Relaxed structures: Ta3RuSe8

In Ta3RuSe8, one Se atom in 16 (site 2 of 4) was replaced by As or I. All runs used one cell of 24 atoms, in which the atoms and the lattice relaxed.

As substituting for Se (site 2 of 4) in Ta3RuSe8 (Cm), 1 in 16, relaxed in r2SCAN+rVV10:
24
Lattice="-3.4557 0.0054 5.8752 -3.4552 -0.0054 -5.8749 1.7275 -12.6324 2.926" pbc="T T T"
Se -3.455 -1.622 -3.823
Ru -1.728 -12.604 -2.795
Ta -1.729 -6.335 -2.794
Se -3.463 -7.965 -1.78
Se -3.459 -4.699 -1.755
Se -1.729 -10.943 -0.894
Se -5.184 -1.515 -0.802
Se -1.727 -1.514 -0.804
Ta -3.455 -12.601 0.078
Ta -0.001 -12.599 0.079
Ta -3.408 -6.385 0.266
Ta -0.047 -6.384 0.267
As -1.728 -8.104 1.134
Se -5.183 -4.683 1.143
Se -1.728 -4.637 1.145
Se -5.183 -8.048 1.166
Se -3.449 -11.041 2.115
Se -0.007 -11.04 2.115
Se -3.457 -1.618 2.052
Ta -1.726 -6.344 3.049
Ru -1.727 -12.595 3.081
Se -3.447 -7.958 4.095
Se -3.451 -4.695 4.12
Se -1.728 -10.944 4.977

As substituting for Se (site 2 of 4) in Ta3RuSe8 (Cm), 1 in 16, relaxed in rVV10 (doubtful: it relaxed to a cell whose proportions differ from the given one's by over 8%):
24
Lattice="-3.5204 0.0003 5.9424 -3.5191 -0.0004 -5.9416 1.7594 -12.6431 2.9702" pbc="T T T"
Se -3.516 -1.657 -3.866
Ru -1.758 -12.619 -2.825
Ta -1.761 -6.328 -2.72
Se -3.525 -8.019 -1.792
Se -3.535 -4.634 -1.783
Se -1.761 -10.933 -0.89
Se -5.28 -1.556 -0.817
Se -1.759 -1.551 -0.817
Ta -3.519 -12.62 0.086
Ta -0.001 -12.616 0.087
Ta -3.425 -6.374 0.203
Ta -0.095 -6.373 0.204
As -1.761 -8.145 1.224
Se -5.28 -8.011 1.184
Se -5.28 -4.717 1.165
Se -1.76 -4.603 1.176
Se -3.512 -11.021 2.143
Se -0.008 -11.021 2.145
Se -3.523 -1.658 2.077
Ru -1.761 -12.614 3.121
Ta -1.759 -6.35 3.096
Se -3.515 -8.017 4.15
Se -3.505 -4.634 4.159
Se -1.76 -10.935 5.052

I substituting for Se (site 2 of 4) in Ta3RuSe8 (Cm), 1 in 16, relaxed in r2SCAN+rVV10:
24
Lattice="-3.4671 0.0098 5.8944 -3.467 0.0075 -5.8944 1.7653 -12.9687 2.9446" pbc="T T T"
Se -3.469 -1.681 -3.834
Ta -1.731 -6.373 -2.753
Ta -1.718 -0.051 -2.81
Ta -5.188 -0.037 -2.847
Se -3.451 -8.071 -1.792
Se -3.453 -4.687 -1.786
Se -1.689 -11.383 -0.901
Se -1.726 -1.675 -0.861
Se -5.187 -1.538 -0.742
Ta -3.596 -6.389 0.127
Ru -0.112 -0.06 0.12
Ru -3.326 -0.041 0.121
I -1.742 -8.302 1.169
Se -5.201 -8.088 1.192
Se -1.728 -4.9 1.163
Se -5.196 -4.695 1.182
Se 0.06 -11.399 2.086
Se -3.446 -1.677 2.058
Se -3.423 -11.517 2.212
Ta -1.733 -6.39 3.275
Se -3.488 -8.072 4.103
Se -3.469 -4.686 4.111
Se -1.677 -11.369 5.002
Ta -3.336 -6.392 6.022

I substituting for Se (site 2 of 4) in Ta3RuSe8 (Cm), 1 in 16, relaxed in rVV10 (doubtful: it relaxed to a cell whose proportions differ from the given one's by over 8%):
24
Lattice="-3.5268 0.005 5.9757 -3.527 -0.0029 -5.9758 1.7674 -12.9189 2.979" pbc="T T T"
Ru -3.544 -0.061 -5.829
Se -3.535 -1.73 -3.888
Ta -1.761 -0.051 -2.912
Ta -5.292 -0.041 -2.909
Ta -1.762 -6.365 -2.781
Se -3.509 -8.093 -1.811
Se -3.513 -4.645 -1.802
Se -1.759 -11.293 -0.927
Se -5.285 -1.615 -0.824
Se -1.767 -1.639 -0.84
Ta -3.663 -6.383 0.135
Ru -3.508 -0.041 0.147
I -1.764 -8.312 1.194
Se -5.29 -8.119 1.216
Se -1.762 -4.863 1.183
Se -5.289 -4.663 1.204
Se 0.017 -11.39 2.14
Se -3.518 -1.721 2.084
Se -3.532 -11.402 2.166
Ta -1.762 -6.369 3.334
Se -3.543 -8.089 4.165
Se -3.538 -4.64 4.174
Se -1.757 -11.272 5.06
Ta -3.389 -6.379 6.112
